Relaxed structures from a DFT study of the gas-phase reaction Al(CH3CH(CH3)O)(CH3)2 + HOSiH2OSiH2OH → Al(OSiH2OSiH2OH)(CH3)2 + CH3CH(CH3)OH; second reactant: a molecular model of a pair of neighbouring silanols, surface modeled: silica

They can include metastable forms and fragments. Learned potentials proposed many of the starting structures.

The products' complex (1 Al, 5 C, 19 H, 4 O and 2 Si atoms, singlet), relaxed in ωB97X-D3(BJ):
31
pbc="F F F"
Al 1.199 0.541 0.956
C 1.786 -0.277 2.634
H 0.942 -0.551 3.29
H 2.39 -1.188 2.472
H 2.415 0.421 3.213
C 2.495 1.112 -0.429
H 2.102 1.895 -1.105
H 3.39 1.557 0.04
H 2.871 0.276 -1.049
C -2.002 -1.117 0.763
H -1.904 -0.209 1.374
H -2.405 -0.829 -0.222
H -2.725 -1.793 1.245
C -0.66 -1.817 0.616
H -0.246 -2.047 1.609
C -0.718 -3.079 -0.228
H 0.278 -3.537 -0.316
H -1.401 -3.811 0.231
H -1.092 -2.854 -1.241
O 0.321 -0.916 0.032
O -0.104 1.695 1.143
H 1.048 0.491 -2.332
Si -0.953 2.7 0.236
H -2.161 3.175 0.95
H -0.138 3.856 -0.232
O -1.513 1.942 -1.133
Si -0.986 1.441 -2.577
H -0.325 2.543 -3.317
H -2.12 0.85 -3.315
O 0.127 0.205 -2.412
H 0.091 -0.676 -0.896
